Relaxed structures from a DFT study of Sb on Sn's site in free-standing monolayer 1T-SnSe2

They can include metastable forms and reference structures, such as a clean host or a free molecule. Learned potentials proposed many of the starting structures, and made any amorphous part.

A slab (SbSe72Sn35, charge +2, net moment 1 μB), relaxed in r2SCAN+rVV10:
108
Lattice="22.8928 0 0 -11.4464 19.8258 0 0 0 19" pbc="T T F"
Se 1.874 1.083 7.948
Se 5.711 1.114 7.935
Se 9.533 1.126 7.941
Se 13.361 1.127 7.944
Se 17.181 1.116 7.941
Se -0.003 4.38 7.944
Se 3.821 4.388 7.933
Se 19.07 4.387 7.939
Se -1.92 7.684 7.904
Se 1.916 7.684 7.901
Se 5.742 7.692 7.936
Se 17.15 7.691 7.94
Se -3.839 11 7.88
Se -0.002 11.002 7.853
Se 3.838 11.002 7.877
Se 7.656 11.008 7.935
Se 15.237 11.007 7.938
Se -5.75 14.323 7.903
Se -1.918 14.325 7.854
Se 1.918 14.327 7.854
Se 5.75 14.325 7.902
Se 9.556 14.323 7.933
Se 13.336 14.323 7.934
Se -7.653 17.636 7.943
Se -3.832 17.645 7.904
Se 3.832 17.647 7.907
Se 7.651 17.638 7.945
Se 0.001 17.651 7.883
Se 11.446 17.661 7.948
Se 21.015 1.084 7.952
Se 7.635 4.407 7.966
Se 11.446 4.415 7.985
Se 15.257 4.407 7.97
Se 9.547 7.705 7.981
Se 13.345 7.705 7.983
Se 11.446 11.01 7.964
Sn -1.908 9.921 9.444
Sn 1.908 9.921 9.441
Sn -3.808 13.213 9.442
Sn 0.001 13.217 9.419
Sn 3.809 13.213 9.442
Sn -1.9 16.518 9.443
Sn 1.901 16.518 9.447
Sb -0.001 0 9.526
Sn 3.845 0.001 9.522
Sn 7.641 0.001 9.511
Sn 11.446 0.001 9.502
Sn 15.25 0.001 9.517
Sn 19.046 0.001 9.528
Sn -1.924 3.331 9.527
Sn 1.924 3.331 9.521
Sn 5.735 3.312 9.54
Sn 17.155 3.312 9.548
Sn -3.822 6.618 9.513
Sn 0 6.623 9.486
Sn 3.821 6.618 9.505
Sn -5.724 9.912 9.497
Sn 5.722 9.913 9.493
Sn -7.627 13.208 9.508
Sn 7.625 13.208 9.505
Sn 11.445 13.203 9.539
Sn -9.525 16.495 9.522
Sn -5.712 16.515 9.487
Sn 5.711 16.515 9.489
Sn 9.522 16.494 9.521
Sn 9.544 3.309 9.559
Sn 13.346 3.309 9.561
Sn 7.637 6.612 9.555
Sn 11.444 6.609 9.576
Sn 15.253 6.612 9.558
Sn 9.537 9.905 9.555
Sn 13.352 9.905 9.556
Se 0.001 8.826 11.042
Se -1.898 12.123 11.016
Se 1.898 12.121 11.014
Se -3.804 15.413 11.043
Se -0.002 15.407 11.017
Se 3.803 15.411 11.044
Se 0.001 2.168 11.1
Se 3.799 2.195 11.096
Se 7.621 2.184 11.114
Se 11.444 2.176 11.123
Se 15.267 2.184 11.118
Se 19.092 2.195 11.102
Se -1.893 5.514 11.097
Se 1.893 5.513 11.093
Se 5.7 5.511 11.111
Se 9.528 5.504 11.145
Se 13.36 5.504 11.147
Se 17.189 5.513 11.116
Se -3.793 8.828 11.068
Se 3.792 8.826 11.064
Se 7.604 8.826 11.117
Se 11.444 8.822 11.144
Se 15.284 8.827 11.12
Se -5.7 12.13 11.067
Se 5.699 12.128 11.064
Se 9.524 12.133 11.11
Se 13.366 12.133 11.111
Se -7.62 15.43 11.094
Se 7.619 15.429 11.094
Se 11.445 15.438 11.095
Se -9.569 18.742 11.099
Se -5.727 18.709 11.095
Se -1.909 18.696 11.07
Se 1.905 18.696 11.072
Se 5.725 18.708 11.099
Se 9.569 18.741 11.101

A slab (SbSe72Sn35, charge +1), relaxed in r2SCAN+rVV10:
108
Lattice="22.8928 0 0 -11.4464 19.8258 0 0 0 19" pbc="T T F"
Se 1.875 1.083 7.922
Se 5.717 1.103 7.907
Se 9.539 1.103 7.92
Se 13.358 1.103 7.926
Se 17.176 1.104 7.918
Se 21.014 1.083 7.928
Se -0.002 4.394 7.933
Se 3.814 4.399 7.906
Se 7.635 4.408 7.914
Se 11.448 4.408 7.924
Se 15.259 4.408 7.924
Se 19.077 4.398 7.916
Se -1.909 7.702 7.928
Se 1.907 7.702 7.924
Se 5.724 7.709 7.919
Se 9.542 7.71 7.923
Se 13.354 7.709 7.926
Se 17.168 7.707 7.926
Se -3.818 11.013 7.926
Se -0.001 11.011 7.923
Se 3.818 11.015 7.924
Se 7.634 11.016 7.923
Se 11.447 11.011 7.921
Se 15.259 11.015 7.925
Se -5.731 14.322 7.927
Se -1.911 14.32 7.923
Se 1.911 14.321 7.925
Se 5.731 14.324 7.932
Se 9.544 14.324 7.916
Se 13.348 14.322 7.913
Se -7.642 17.627 7.932
Se -3.822 17.626 7.925
Se 0.001 17.625 7.926
Se 3.823 17.627 7.933
Se 7.64 17.629 7.94
Se 11.445 17.658 7.927
Sb 0 0 9.498
Sn 3.85 0 9.494
Sn 7.641 0 9.497
Sn 11.446 0 9.503
Sn 15.252 0 9.507
Sn 19.042 0 9.505
Sn -1.925 3.335 9.501
Sn 1.925 3.335 9.494
Sn 5.736 3.312 9.484
Sn 9.543 3.306 9.499
Sn 13.35 3.306 9.504
Sn 17.157 3.312 9.497
Sn -3.82 6.617 9.504
Sn 0 6.623 9.508
Sn 3.821 6.617 9.496
Sn 7.635 6.611 9.497
Sn 11.446 6.609 9.505
Sn 15.258 6.611 9.506
Sn -5.723 9.913 9.505
Sn -1.908 9.917 9.504
Sn 1.908 9.917 9.501
Sn 5.723 9.913 9.501
Sn 9.538 9.908 9.502
Sn 13.354 9.908 9.503
Sn -7.626 13.209 9.502
Sn -3.812 13.215 9.503
Sn 0 13.217 9.5
Sn 3.812 13.215 9.505
Sn 7.626 13.208 9.504
Sn 11.446 13.203 9.494
Sn -9.521 16.491 9.499
Sn -5.711 16.515 9.508
Sn -1.904 16.519 9.503
Sn 1.903 16.519 9.506
Sn 5.71 16.514 9.516
Sn 9.521 16.491 9.503
Se 0.002 2.167 11.07
Se 3.805 2.197 11.058
Se 7.622 2.199 11.07
Se 11.444 2.201 11.081
Se 15.269 2.199 11.08
Se 19.09 2.197 11.069
Se -1.9 5.502 11.089
Se 1.903 5.501 11.083
Se 5.715 5.501 11.069
Se 9.534 5.505 11.079
Se 13.356 5.506 11.084
Se 17.178 5.503 11.079
Se -3.812 8.811 11.083
Se 0.001 8.813 11.083
Se 3.812 8.809 11.078
Se 7.628 8.811 11.078
Se 11.446 8.815 11.082
Se 15.264 8.813 11.083
Se -5.723 12.119 11.082
Se -1.906 12.117 11.081
Se 1.906 12.115 11.08
Se 5.722 12.117 11.082
Se 9.539 12.124 11.077
Se 13.354 12.125 11.077
Se -7.632 15.429 11.087
Se -3.814 15.419 11.083
Se -0.001 15.418 11.082
Se 3.812 15.418 11.088
Se 7.633 15.428 11.093
Se 11.447 15.433 11.067
Se -9.568 18.743 11.07
Se -5.732 18.723 11.084
Se -1.912 18.723 11.08
Se 1.909 18.723 11.085
Se 5.731 18.722 11.094
Se 9.572 18.743 11.075

A slab (SbSe72Sn35, net moment 1 μB), relaxed in r2SCAN+rVV10:
108
Lattice="22.8928 0 0 -11.4464 19.8258 0 0 0 19" pbc="T T F"
Se 1.946 1.125 7.914
Se 5.72 1.104 7.932
Se 9.536 1.104 7.924
Se 13.349 1.103 7.911
Se 17.172 1.104 7.906
Se 20.955 1.124 7.9
Se 0.004 4.408 7.935
Se 3.816 4.404 7.936
Se 7.629 4.406 7.932
Se 11.442 4.405 7.922
Se 15.26 4.408 7.913
Se 19.081 4.406 7.916
Se -1.901 7.711 7.926
Se 1.906 7.709 7.932
Se 5.723 7.708 7.931
Se 9.535 7.708 7.925
Se 13.353 7.71 7.919
Se 17.17 7.712 7.919
Se -3.815 11.014 7.92
Se 0.001 11.01 7.921
Se 3.815 11.01 7.92
Se 7.629 11.009 7.918
Se 11.446 11.011 7.916
Se 15.263 11.013 7.919
Se -5.72 14.323 7.922
Se -1.91 14.32 7.917
Se 1.908 14.317 7.91
Se 5.72 14.318 7.909
Se 9.541 14.318 7.909
Se 13.355 14.321 7.916
Se -7.629 17.626 7.933
Se -3.818 17.622 7.924
Se -0.003 17.625 7.912
Se 3.815 17.619 7.905
Se 7.632 17.624 7.911
Se 11.45 17.585 7.9
Sb 0 0 9.5
Sn 3.829 0 9.512
Sn 7.635 0 9.506
Sn 11.446 0 9.492
Sn 15.258 0 9.482
Sn 19.064 0 9.486
Sn -1.914 3.316 9.499
Sn 1.914 3.316 9.514
Sn 5.727 3.306 9.513
Sn 9.539 3.304 9.505
Sn 13.353 3.304 9.492
Sn 17.166 3.306 9.487
Sn -3.817 6.612 9.498
Sn 0 6.613 9.511
Sn 3.817 6.612 9.513
Sn 7.631 6.609 9.509
Sn 11.446 6.609 9.5
Sn 15.262 6.609 9.494
Sn -5.723 9.913 9.496
Sn -1.908 9.914 9.499
Sn 1.908 9.914 9.502
Sn 5.723 9.913 9.5
Sn 9.538 9.912 9.497
Sn 13.355 9.912 9.495
Sn -7.629 13.215 9.497
Sn -3.815 13.217 9.496
Sn 0 13.217 9.49
Sn 3.815 13.217 9.488
Sn 7.629 13.214 9.488
Sn 11.446 13.213 9.491
Sn -9.532 16.509 9.499
Sn -5.719 16.52 9.505
Sn -1.907 16.522 9.493
Sn 1.907 16.522 9.483
Sn 5.719 16.52 9.483
Sn 9.531 16.51 9.487
Se -0.005 2.241 11.1
Se 3.816 2.202 11.088
Se 7.635 2.205 11.086
Se 11.451 2.2 11.073
Se 15.263 2.204 11.064
Se 19.073 2.201 11.064
Se -1.91 5.505 11.082
Se 1.905 5.508 11.092
Se 5.728 5.507 11.09
Se 9.541 5.507 11.081
Se 13.357 5.505 11.071
Se 17.165 5.503 11.07
Se -3.817 8.814 11.075
Se -0.001 8.816 11.082
Se 3.816 8.818 11.083
Se 7.631 8.816 11.079
Se 11.447 8.814 11.073
Se 15.262 8.811 11.072
Se -5.721 12.114 11.073
Se -1.907 12.118 11.072
Se 1.909 12.12 11.07
Se 5.722 12.119 11.069
Se 9.54 12.117 11.069
Se 13.35 12.114 11.071
Se -7.632 15.42 11.08
Se -3.811 15.419 11.076
Se 0.003 15.422 11.065
Se 3.815 15.422 11.062
Se 7.629 15.423 11.065
Se 11.443 15.419 11.066
Se -9.508 18.702 11.1
Se -5.723 18.722 11.087
Se -1.901 18.722 11.074
Se 1.909 18.723 11.062
Se 5.723 18.723 11.062
Se 9.499 18.702 11.086

A slab (SbSe72Sn35, charge +1), relaxed in HSE06:
108
Lattice="22.9362 0 0 -11.4681 19.8634 0 0 0 19" pbc="T T F"
Se 5.724 1.101 7.949
Se 9.546 1.094 7.935
Se 13.376 1.094 7.913
Se 17.212 1.1 7.904
Se 21.069 1.083 7.941
Se 3.817 4.408 7.947
Se 7.637 4.411 7.925
Se 11.461 4.41 7.899
Se 15.291 4.415 7.893
Se 19.127 4.41 7.915
Se 5.723 7.724 7.94
Se 9.548 7.725 7.906
Se 13.38 7.729 7.896
Se 17.214 7.731 7.92
Se 7.637 11.038 7.926
Se 11.467 11.039 7.908
Se 15.299 11.046 7.928
Se 5.731 14.347 7.947
Se 9.56 14.354 7.919
Se 13.381 14.359 7.931
Se 3.824 17.65 7.94
Se 7.656 17.659 7.943
Se 11.474 17.701 7.948
Se 1.88 1.084 7.962
Se 0.008 4.406 7.967
Se -1.901 7.725 7.961
Se 1.91 7.722 7.971
Se -3.813 11.043 7.962
Se 0.001 11.036 7.977
Se 3.814 11.035 7.961
Se -1.912 14.346 7.978
Se 1.907 14.342 7.967
Se -5.731 14.356 7.971
Se -0.006 17.647 7.956
Se -7.65 17.665 7.979
Se -3.83 17.655 7.975
Sn 3.859 0 9.528
Sn 7.657 0 9.522
Sn 11.469 0 9.497
Sn 15.281 0 9.48
Sn 19.079 0 9.485
Sn -1.927 3.34 9.501
Sn 1.928 3.342 9.523
Sn 5.747 3.319 9.503
Sn 9.561 3.313 9.48
Sn 13.375 3.313 9.458
Sn 17.19 3.318 9.459
Sn -3.827 6.63 9.496
Sn 0 6.636 9.536
Sn 3.828 6.631 9.522
Sn 7.649 6.624 9.485
Sn 11.468 6.621 9.458
Sn 15.287 6.624 9.461
Sn -5.734 9.932 9.501
Sn -1.911 9.936 9.535
Sn 1.912 9.937 9.539
Sn 5.734 9.932 9.507
Sn 9.556 9.927 9.472
Sn 13.38 9.927 9.47
Sn -7.64 13.233 9.51
Sn -3.818 13.24 9.539
Sn 0.001 13.242 9.543
Sn 3.818 13.24 9.525
Sn 7.639 13.233 9.495
Sn 11.467 13.228 9.478
Sn -9.538 16.522 9.516
Sn -5.72 16.546 9.546
Sn 5.72 16.545 9.508
Sn 9.537 16.523 9.495
Sn -1.906 16.551 9.539
Sn 1.907 16.551 9.52
Sb -11.466 19.861 9.504
Se 11.475 2.215 11.04
Se 15.295 2.209 11.026
Se 19.115 2.201 11.033
Se 9.563 5.52 11.036
Se 13.381 5.516 11.02
Se 17.198 5.509 11.032
Se 11.469 8.826 11.028
Se 15.283 8.821 11.039
Se 9.559 12.141 11.043
Se 13.372 12.137 11.047
Se 11.461 15.457 11.047
Se -0.006 2.163 11.066
Se 3.814 2.204 11.071
Se 7.648 2.212 11.064
Se -1.914 5.508 11.08
Se 1.907 5.512 11.098
Se 5.738 5.517 11.065
Se -3.831 8.819 11.075
Se -0.001 8.828 11.102
Se 3.83 8.828 11.088
Se 7.654 8.828 11.051
Se -5.742 12.133 11.081
Se -1.912 12.137 11.105
Se 1.917 12.141 11.101
Se 5.743 12.141 11.073
Se -3.82 15.449 11.107
Se -7.653 15.453 11.095
Se 0.006 15.455 11.099
Se 3.827 15.454 11.082
Se 7.647 15.457 11.069
Se -9.599 18.781 11.074
Se -5.739 18.762 11.104
Se -1.905 18.769 11.084
Se 1.92 18.77 11.063
Se 5.741 18.763 11.06
Se 9.587 18.781 11.053

A slab (SbSe72Sn35, net moment 1 μB), relaxed in HSE06:
108
Lattice="22.9362 0 0 -11.4681 19.8634 0 0 0 19" pbc="T T F"
Se 1.945 1.122 7.908
Se 5.736 1.098 7.922
Se 9.564 1.098 7.932
Se 13.382 1.098 7.947
Se 20.98 1.122 7.923
Se -0.005 4.417 7.934
Se 3.821 4.416 7.919
Se 7.649 4.414 7.918
Se 11.473 4.412 7.929
Se 15.292 4.413 7.938
Se 19.111 4.414 7.939
Se -1.911 7.73 7.939
Se 1.905 7.733 7.933
Se 5.734 7.732 7.926
Se 9.559 7.729 7.926
Se 13.383 7.726 7.932
Se 17.202 7.727 7.938
Se -3.822 11.037 7.943
Se -0.001 11.04 7.949
Se 3.821 11.042 7.947
Se 7.643 11.04 7.941
Se 11.469 11.037 7.935
Se 15.294 11.035 7.938
Se -5.728 14.345 7.942
Se 9.553 14.347 7.948
Se 13.379 14.344 7.939
Se -3.817 17.647 7.939
Se 11.464 17.61 7.924
Se -7.644 17.65 7.938
Se 17.2 1.099 7.951
Se -1.909 14.345 7.952
Se 1.913 14.348 7.961
Se 5.728 14.35 7.96
Se 0.005 17.652 7.953
Se 3.823 17.651 7.963
Se 7.639 17.653 7.961
Sb 0.001 -0.001 9.496
Sn 3.835 -0.001 9.49
Sn 7.649 -0.001 9.492
Sn 11.468 0 9.508
Sn 15.287 0 9.52
Sn 19.102 0 9.517
Sn -1.917 3.321 9.5
Sn 1.916 3.321 9.486
Sn 5.737 3.312 9.478
Sn 9.558 3.311 9.487
Sn 13.379 3.311 9.501
Sn 17.199 3.313 9.506
Sn -3.825 6.625 9.501
Sn 0 6.626 9.497
Sn 3.824 6.625 9.486
Sn 7.646 6.622 9.483
Sn 11.469 6.622 9.49
Sn 15.291 6.622 9.498
Sn -5.734 9.932 9.502
Sn -1.912 9.932 9.506
Sn 1.911 9.932 9.506
Sn 5.734 9.932 9.5
Sn 9.557 9.931 9.496
Sn 13.38 9.931 9.497
Sn -7.643 13.239 9.502
Sn -3.823 13.241 9.509
Sn -0.001 13.242 9.517
Sn 3.822 13.241 9.521
Sn 7.644 13.239 9.514
Sn 11.468 13.238 9.504
Sn -9.55 16.541 9.502
Sn 9.549 16.542 9.515
Sn -5.73 16.551 9.502
Sn -1.911 16.552 9.512
Sn 1.91 16.552 9.525
Sn 5.73 16.551 9.529
Se 3.826 2.21 11.042
Se 7.644 2.214 11.047
Se 5.738 5.515 11.044
Se 9.554 5.518 11.047
Se 11.463 2.212 11.061
Se 15.288 2.217 11.072
Se 19.115 2.213 11.067
Se 0.005 2.255 11.076
Se -1.91 5.519 11.063
Se 1.915 5.517 11.053
Se 13.377 5.521 11.058
Se 17.198 5.52 11.064
Se -3.825 8.828 11.066
Se 0 8.825 11.066
Se 3.825 8.823 11.06
Se 7.647 8.822 11.055
Se 11.468 8.826 11.055
Se 15.289 8.828 11.062
Se -5.735 12.136 11.068
Se -1.915 12.135 11.074
Se 1.91 12.133 11.078
Se 5.735 12.13 11.075
Se 9.562 12.131 11.068
Se 13.378 12.134 11.064
Se -7.644 15.449 11.066
Se -3.825 15.45 11.071
Se -0.005 15.45 11.082
Se 3.821 15.447 11.089
Se 7.648 15.445 11.085
Se 11.473 15.447 11.066
Se -9.515 18.741 11.077
Se 9.524 18.74 11.092
Se -5.734 18.763 11.058
Se -1.915 18.764 11.067
Se 1.906 18.764 11.081
Se 5.734 18.763 11.086

A slab (SbSe72Sn35, charge -1), relaxed in r2SCAN+rVV10:
108
Lattice="22.8928 0 0 -11.4464 19.8258 0 0 0 19" pbc="T T F"
Se 5.725 1.1 7.931
Se 9.544 1.1 7.923
Se 13.345 1.1 7.918
Se 17.166 1.099 7.92
Se 2.004 1.157 7.889
Se 20.891 1.157 7.882
Se 0.002 4.417 7.922
Se 3.815 4.409 7.931
Se 7.629 4.406 7.925
Se 11.444 4.401 7.92
Se 15.261 4.406 7.917
Se 19.078 4.411 7.923
Se -1.898 7.722 7.92
Se 1.9 7.722 7.923
Se 5.725 7.716 7.925
Se 9.533 7.712 7.921
Se 13.357 7.713 7.919
Se 17.167 7.718 7.92
Se -3.814 11.015 7.922
Se 0 11.014 7.925
Se 3.814 11.014 7.923
Se 7.626 11.008 7.922
Se 11.446 11.014 7.921
Se 15.266 11.01 7.922
Se -5.709 14.321 7.922
Se -1.908 14.319 7.925
Se 1.907 14.318 7.923
Se 5.709 14.319 7.917
Se 9.536 14.316 7.924
Se 13.358 14.318 7.926
Se 11.448 17.515 7.885
Se -7.621 17.619 7.925
Se -3.811 17.611 7.922
Se -0.001 17.622 7.921
Se 3.808 17.609 7.915
Se 7.622 17.617 7.916
Sb 0.001 -0.001 9.5
Sn 3.812 0 9.506
Sn 7.63 0 9.502
Sn 11.446 0 9.496
Sn 15.263 0 9.494
Sn 19.081 0 9.495
Sn -1.906 3.301 9.499
Sn 1.904 3.301 9.505
Sn 5.718 3.302 9.507
Sn 9.536 3.303 9.499
Sn 13.356 3.302 9.494
Sn 17.173 3.302 9.496
Sn -3.815 6.608 9.497
Sn 0 6.604 9.499
Sn 3.814 6.608 9.503
Sn 7.628 6.607 9.5
Sn 11.446 6.608 9.494
Sn 15.264 6.607 9.494
Sn -5.723 9.913 9.497
Sn -1.908 9.91 9.499
Sn 1.908 9.91 9.5
Sn 5.723 9.913 9.499
Sn 9.538 9.916 9.497
Sn 13.354 9.916 9.496
Sn -7.631 13.218 9.5
Sn -3.818 13.218 9.499
Sn 0 13.218 9.499
Sn 3.818 13.219 9.497
Sn 7.631 13.218 9.497
Sn 11.446 13.222 9.501
Sn -9.54 16.524 9.502
Sn -5.727 16.524 9.501
Sn -1.91 16.524 9.499
Sn 1.91 16.523 9.495
Sn 5.727 16.524 9.492
Sn 9.539 16.525 9.497
Se 3.824 2.208 11.085
Se 7.639 2.216 11.081
Se 11.447 2.204 11.072
Se 15.255 2.216 11.072
Se 19.066 2.208 11.075
Se -0.002 2.316 11.117
Se -1.913 5.51 11.072
Se 1.911 5.511 11.077
Se 5.739 5.508 11.082
Se 9.54 5.508 11.072
Se 13.354 5.507 11.068
Se 17.154 5.506 11.074
Se -3.821 8.817 11.073
Se -0.001 8.813 11.077
Se 3.82 8.819 11.077
Se 7.632 8.812 11.075
Se 11.447 8.811 11.07
Se 15.26 8.81 11.071
Se -5.72 12.108 11.075
Se -1.911 12.114 11.075
Se 1.911 12.115 11.075
Se 5.72 12.11 11.074
Se 9.546 12.103 11.077
Se 13.345 12.103 11.077
Se -7.631 15.414 11.076
Se -3.813 15.419 11.077
Se 0.001 15.425 11.074
Se 3.815 15.421 11.072
Se 7.629 15.416 11.07
Se 11.445 15.409 11.078
Se -9.445 18.668 11.118
Se -5.718 18.726 11.078
Se -1.898 18.725 11.075
Se 1.901 18.726 11.071
Se 5.719 18.726 11.068
Se 9.441 18.668 11.112

A slab (SbSe72Sn35, charge -1, net moment 2 μB), relaxed in r2SCAN+rVV10:
108
Lattice="22.8928 0 0 -11.4464 19.8258 0 0 0 19" pbc="T T F"
Se 1.941 1.127 7.92
Se 5.728 1.101 7.94
Se 9.524 1.106 7.923
Se 13.356 1.099 7.896
Se 17.166 1.105 7.889
Se 20.969 1.119 7.891
Se 0.014 4.399 7.931
Se 3.813 4.405 7.94
Se 7.632 4.397 7.931
Se 11.435 4.407 7.911
Se 15.265 4.4 7.894
Se 19.081 4.407 7.903
Se -1.906 7.715 7.918
Se 1.917 7.706 7.929
Se 5.715 7.71 7.929
Se 9.541 7.706 7.917
Se 13.345 7.716 7.907
Se 17.18 7.712 7.905
Se -3.809 11.009 7.915
Se -0.003 11.012 7.917
Se 3.821 11 7.913
Se 7.624 11.01 7.913
Se 11.451 11.006 7.91
Se 15.26 11.019 7.915
Se -5.728 14.329 7.928
Se -1.903 14.318 7.916
Se 1.899 14.319 7.904
Se 5.729 14.314 7.899
Se 9.535 14.322 7.905
Se 13.365 14.322 7.919
Se -7.622 17.619 7.941
Se -3.825 17.624 7.932
Se -0.001 17.615 7.906
Se 3.809 17.619 7.893
Se 7.64 17.613 7.901
Se 11.448 17.588 7.903
Sb 0 -0.001 9.503
Sn 3.829 0 9.523
Sn 7.635 0 9.514
Sn 11.447 -0.001 9.485
Sn 15.259 -0.001 9.467
Sn 19.064 -0.001 9.475
Sn -1.914 3.314 9.492
Sn 1.915 3.316 9.518
Sn 5.727 3.306 9.52
Sn 9.54 3.304 9.501
Sn 13.354 3.303 9.476
Sn 17.166 3.305 9.469
Sn -3.816 6.61 9.486
Sn 0.001 6.612 9.507
Sn 3.818 6.611 9.515
Sn 7.631 6.609 9.507
Sn 11.446 6.608 9.489
Sn 15.262 6.608 9.478
Sn -5.723 9.912 9.489
Sn -1.907 9.913 9.494
Sn 1.909 9.913 9.498
Sn 5.723 9.912 9.497
Sn 9.538 9.912 9.492
Sn 13.354 9.912 9.488
Sn -7.629 13.214 9.5
Sn -3.814 13.216 9.498
Sn 0.001 13.217 9.488
Sn 3.815 13.216 9.481
Sn 7.629 13.214 9.483
Sn 11.446 13.213 9.49
Sn -9.532 16.51 9.508
Sn -5.719 16.52 9.516
Sn -1.907 16.521 9.496
Sn 1.907 16.521 9.475
Sn 5.719 16.519 9.473
Sn 9.531 16.509 9.485
Se 15.268 2.201 11.047
Se -0.002 2.238 11.101
Se 3.81 2.212 11.098
Se 7.643 2.204 11.09
Se 11.449 2.208 11.066
Se 19.064 2.207 11.053
Se -1.921 5.505 11.076
Se 1.912 5.505 11.095
Se 5.721 5.511 11.094
Se 9.552 5.504 11.076
Se 13.35 5.505 11.058
Se 17.172 5.497 11.055
Se -3.813 8.808 11.067
Se -0.006 8.822 11.08
Se 3.821 8.817 11.082
Se 7.627 8.823 11.077
Se 11.452 8.809 11.065
Se 15.257 8.815 11.063
Se -5.73 12.112 11.075
Se -1.898 12.111 11.071
Se 1.902 12.121 11.068
Se 5.729 12.116 11.064
Se 9.53 12.117 11.067
Se 13.356 12.107 11.07
Se -7.629 15.415 11.088
Se -3.814 15.424 11.084
Se 0.011 15.419 11.063
Se 3.81 15.429 11.055
Se 7.631 15.42 11.059
Se 11.433 15.424 11.069
Se -9.519 18.704 11.111
Se -5.713 18.718 11.099
Se -1.906 18.724 11.078
Se 1.92 18.719 11.053
Se 5.713 18.725 11.051
Se 9.503 18.698 11.083

A slab (SbSe72Sn35, charge -1), relaxed in HSE06:
108
Lattice="22.9362 0 0 -11.4681 19.8634 0 0 0 19" pbc="T T F"
Se 5.744 1.102 7.941
Se 9.564 1.106 7.94
Se 13.374 1.106 7.944
Se 17.192 1.103 7.949
Se 2.02 1.166 7.893
Se 20.911 1.168 7.895
Se -0.001 4.426 7.928
Se 3.827 4.422 7.941
Se 7.649 4.415 7.946
Se 19.108 4.421 7.947
Se -1.909 7.733 7.925
Se 1.907 7.734 7.923
Se 5.741 7.728 7.938
Se 17.196 7.727 7.943
Se -3.826 11.032 7.925
Se 0 11.035 7.92
Se 3.826 11.034 7.925
Se 7.647 11.029 7.941
Se 11.469 11.031 7.949
Se 15.291 11.027 7.941
Se -5.724 14.343 7.923
Se -1.911 14.346 7.919
Se 1.912 14.346 7.922
Se 5.725 14.345 7.927
Se 9.553 14.337 7.945
Se 13.384 14.336 7.943
Se 11.468 17.532 7.897
Se -7.636 17.649 7.927
Se -3.816 17.648 7.923
Se 3.818 17.649 7.929
Se 7.635 17.65 7.932
Se 0.002 17.66 7.926
Se 11.469 4.413 7.953
Se 15.288 4.414 7.952
Se 9.558 7.724 7.951
Se 13.381 7.724 7.953
Sn 3.818 -0.001 9.496
Sn 7.645 -0.001 9.495
Sn 11.469 -0.001 9.498
Sn 15.292 0 9.503
Sn 19.122 -0.001 9.503
Sn -1.907 3.304 9.502
Sn 1.906 3.305 9.498
Sn 5.728 3.307 9.506
Sn 9.554 3.308 9.511
Sn 13.383 3.308 9.514
Sn 17.209 3.307 9.514
Sn -3.822 6.62 9.5
Sn 0 6.614 9.485
Sn 3.822 6.621 9.495
Sn 7.643 6.619 9.509
Sn 11.468 6.62 9.516
Sn 15.294 6.619 9.514
Sn -5.733 9.931 9.497
Sn -1.911 9.928 9.481
Sn 1.911 9.928 9.481
Sn 5.734 9.931 9.495
Sn 9.557 9.934 9.511
Sn 13.38 9.934 9.512
Sn -7.645 13.242 9.497
Sn -3.825 13.243 9.48
Sn 0 13.242 9.477
Sn 3.825 13.243 9.483
Sn 7.646 13.242 9.499
Sn 11.468 13.248 9.51
Sn -9.558 16.556 9.499
Sn -5.739 16.555 9.484
Sn -1.914 16.554 9.481
Sn 1.914 16.554 9.485
Sn 5.739 16.555 9.491
Sn 9.558 16.557 9.502
Sb -11.465 19.86 9.497
Se 0.001 8.832 11.045
Se -1.911 12.138 11.04
Se 1.911 12.138 11.041
Se -3.819 15.447 11.044
Se -0.001 15.449 11.041
Se 3.819 15.446 11.049
Se 3.834 2.212 11.065
Se 7.651 2.213 11.067
Se 11.466 2.203 11.069
Se 15.284 2.215 11.074
Se 19.104 2.213 11.072
Se 0.003 2.344 11.106
Se -1.915 5.529 11.053
Se 1.919 5.529 11.051
Se 5.744 5.519 11.066
Se 9.556 5.517 11.072
Se 13.378 5.518 11.074
Se 17.192 5.52 11.073
Se -3.822 8.837 11.054
Se 3.823 8.836 11.051
Se 7.642 8.829 11.066
Se 11.468 8.827 11.073
Se 15.295 8.83 11.069
Se -5.726 12.135 11.052
Se 5.727 12.133 11.053
Se 9.56 12.128 11.07
Se 13.378 12.129 11.07
Se -7.638 15.439 11.052
Se 7.639 15.437 11.056
Se 11.47 15.437 11.068
Se -9.442 18.694 11.102
Se 9.444 18.691 11.107
Se -5.722 18.758 11.05
Se -1.906 18.755 11.052
Se 1.904 18.755 11.056
Se 5.724 18.758 11.056
